Mg2SnPBr3 (P4/mmm)

Mg2SnPBr3 was modelled from Mg2SnPCl3 (P4/mmm; itself a randomly generated crystal) by replacing Cl by Br.

GPAW relaxed the cell in LDA, with GPAW's LDA PAW data sets, plane waves to 600 eV, Gaussian smearing of 0.1 eV. A copy was also relaxed with the machine-learned potential SevenNet-l3i5.

Computing times, on virtual CPUs of a shared server
Method | k-points | One run
LDA (GPAW) | 7×7×6 | 95 s on 2 CPUs
SevenNet-l3i5 | n/a | under 1 s on 1 CPU
One run is the wall time to compute the 7-atom cell from scratch, at fixed geometry with those k-points, plus any analysis of its bands, orbitals and charges, which differs between methods.

The density of states is a broadened average over interpolated bands, and can be 20% or more from the value at the Fermi level itself. The formation energy's elemental references include the Br2 molecule and orthorhombic P.

{"space_group": "P4/mmm (No. 123)", "abc_angstrom": [5.552, 5.552, 5.501], "angles": [90, 90, 90], "sites": [["Mg", "2f", 0, 0.5, 0], ["P", "1c", 0.5, 0.5, 0], ["Br", "2e", 0, 0.5, 0.5], ["Br", "1a", 0, 0, 0], ["Sn", "1d", 0.5, 0.5, 0.5]]}

Formation energy (eV/atom): LDA gives −1.018, SevenNet-l3i5 gives −0.905
Volume per atom (Å³): LDA gives 24.22, SevenNet-l3i5 gives 25.66
Bulk modulus (GPa): SevenNet-l3i5 gives 52
Density of states at E_F (states/eV per atom): LDA gives 0.15

It has no band gap in LDA.

At 0 K, SevenNet-l3i5 finds no imaginary vibration in a supercell of 56 atoms.